Relaxed point defects in B2AsP (I-42d)

Each is one defect in a periodic cell, named by the atoms that it adds and removes. Nearby atoms may have rearranged, and its site needn't be the most stable one. Unless it was free, the lattice is the bulk crystal's, which may come from another functional.

B in place of one As atom (As39B81P40, charge -2), relaxed in r2SCAN:
160
Lattice="9.319 4.6595 -9.3049 4.6595 -9.319 -9.3049 -4.6595 9.319 -9.3049" pbc="T T T"
B 8.154 5.741 -24.439
As 6.991 2.333 -23.272
As 6.992 6.988 -23.268
B 5.737 1.169 -22.102
B 10.4 1.162 -22.099
B 8.245 3.496 -22.104
B 5.736 5.827 -22.102
As 6.989 -0.001 -20.935
P 4.656 2.326 -20.935
P 9.32 2.329 -20.938
As 6.987 4.657 -20.936
P 4.658 6.989 -20.935
As 6.981 9.328 -20.932
B 10.511 -1.276 -19.765
B 3.483 1.254 -19.779
B 8.159 1.25 -19.773
B 5.823 3.402 -19.774
B 3.494 5.91 -19.773
B 8.151 5.913 -19.774
B 5.819 8.068 -19.771
P 11.696 -2.37 -18.613
As 4.647 -0.001 -18.61
As 9.331 -0.01 -18.612
P 2.288 2.282 -18.605
P 6.989 2.326 -18.608
As 4.648 4.647 -18.606
P 6.984 6.988 -18.609
As 4.656 9.33 -18.609
B 1.118 1.026 -17.587
B 3.539 12.95 -17.585
B 3.382 3.467 -17.455
B 10.586 -3.489 -17.445
B 3.391 -1.17 -17.445
B 8.068 -1.165 -17.446
B 5.91 1.16 -17.448
B 10.576 1.164 -17.445
B 8.065 3.493 -17.445
B 1.253 5.821 -17.447
B 5.908 5.819 -17.446
B 3.405 8.158 -17.447
B 5.912 10.494 -17.44
P 11.692 -4.663 -16.327
As 4.653 -2.328 -16.285
As 9.324 -2.331 -16.285
P 2.284 0.004 -16.327
P 6.989 -0.001 -16.283
As 0.011 2.287 -16.329
As 4.651 2.324 -16.285
As 9.321 2.329 -16.281
P 2.326 4.648 -16.285
P 6.986 4.657 -16.28
As 4.656 6.989 -16.282
P 2.331 9.33 -16.285
P 6.984 9.322 -16.284
As 4.646 11.691 -16.328
B 10.506 -5.723 -15.143
B 3.495 -3.589 -15.116
B 8.156 -3.581 -15.122
B 1.163 -1.081 -15.134
B 5.821 -1.079 -15.122
B 10.482 -1.07 -15.116
B 3.471 1.064 -15.143
B 8.151 1.078 -15.117
B 1.152 3.565 -15.138
B 5.82 3.578 -15.12
B 3.494 5.729 -15.119
B 8.154 5.732 -15.115
B 5.826 8.241 -15.117
B 1.163 8.25 -15.119
B 3.505 10.413 -15.138
P 9.327 -4.66 -13.966
As 2.324 -2.327 -13.962
As 6.989 -2.33 -13.957
P -0.001 0 -13.969
P 4.649 0.001 -13.966
As 2.326 2.328 -13.966
As 6.99 2.334 -13.95
P -0.002 4.652 -13.965
As 2.328 6.99 -13.957
P 4.658 9.327 -13.965
P 4.657 -4.669 -13.947
P 9.319 0.01 -13.947
P 4.666 4.659 -13.948
P 9.317 4.659 -13.943
As 6.99 6.987 -13.947
P -0.01 9.32 -13.948
B 3.595 -5.848 -12.772
B 8.248 -5.824 -12.799
B 5.737 -3.497 -12.793
B 3.582 -1.167 -12.797
B 8.241 -1.163 -12.792
B 1.072 1.165 -12.799
B 5.729 1.164 -12.799
B 10.382 1.189 -12.772
B -1.082 3.499 -12.794
B 3.581 3.492 -12.796
B 8.236 3.495 -12.78
B 1.069 5.824 -12.795
B 5.752 5.813 -12.776
B -1.095 8.166 -12.776
B 3.589 8.155 -12.795
P 4.655 -7.033 -11.587
As 2.335 -4.667 -11.627
As 6.987 -4.665 -11.627
P 4.66 -2.329 -11.631
As 2.329 0.004 -11.632
As 6.99 0.005 -11.628
P -0.004 2.332 -11.632
P 4.661 2.334 -11.63
P 9.321 2.374 -11.586
As 2.327 4.662 -11.63
As 7.03 4.672 -11.583
P -0.012 6.992 -11.629
P 4.669 6.987 -11.629
As -2.374 9.308 -11.584
B 5.829 -5.927 -10.469
B 3.499 -3.408 -10.466
B 1.166 -1.253 -10.47
B 5.824 -1.251 -10.469
B 3.494 1.258 -10.469
B 8.148 1.267 -10.469
B 1.158 3.411 -10.467
B 5.834 3.406 -10.474
B -1.193 5.936 -10.46
B 3.497 5.914 -10.467
B 1.161 8.065 -10.467
B 8.292 5.78 -10.329
B -3.634 8.201 -10.327
As 4.661 -4.669 -9.304
P 2.333 -2.328 -9.305
P 6.988 -2.33 -9.304
As -0.001 0 -9.304
As 4.669 0.013 -9.302
P 2.327 2.334 -9.303
P 7.029 2.377 -9.3
As -0.014 4.671 -9.306
As 4.668 4.662 -9.304
P -2.379 7.03 -9.308
P 2.328 6.99 -9.304
B 3.405 -5.835 -8.136
B 3.409 -1.159 -8.142
B 1.253 1.167 -8.14
B 5.935 1.192 -8.149
B -1.258 3.496 -8.14
B 3.408 3.499 -8.144
B 1.25 5.825 -8.141
P 2.333 -4.662 -6.979
As 4.66 -2.328 -6.977
P 2.33 0.002 -6.976
As -0.005 2.331 -6.975
As 4.666 2.336 -6.979
P 2.328 4.66 -6.978
B 3.491 -3.581 -5.813
B 1.163 -1.073 -5.81
B 3.497 1.082 -5.815
B 1.166 3.582 -5.812
As 2.326 -2.326 -4.642
As 2.326 2.326 -4.645
B 1.08 1.164 -3.476
B 0 0 0
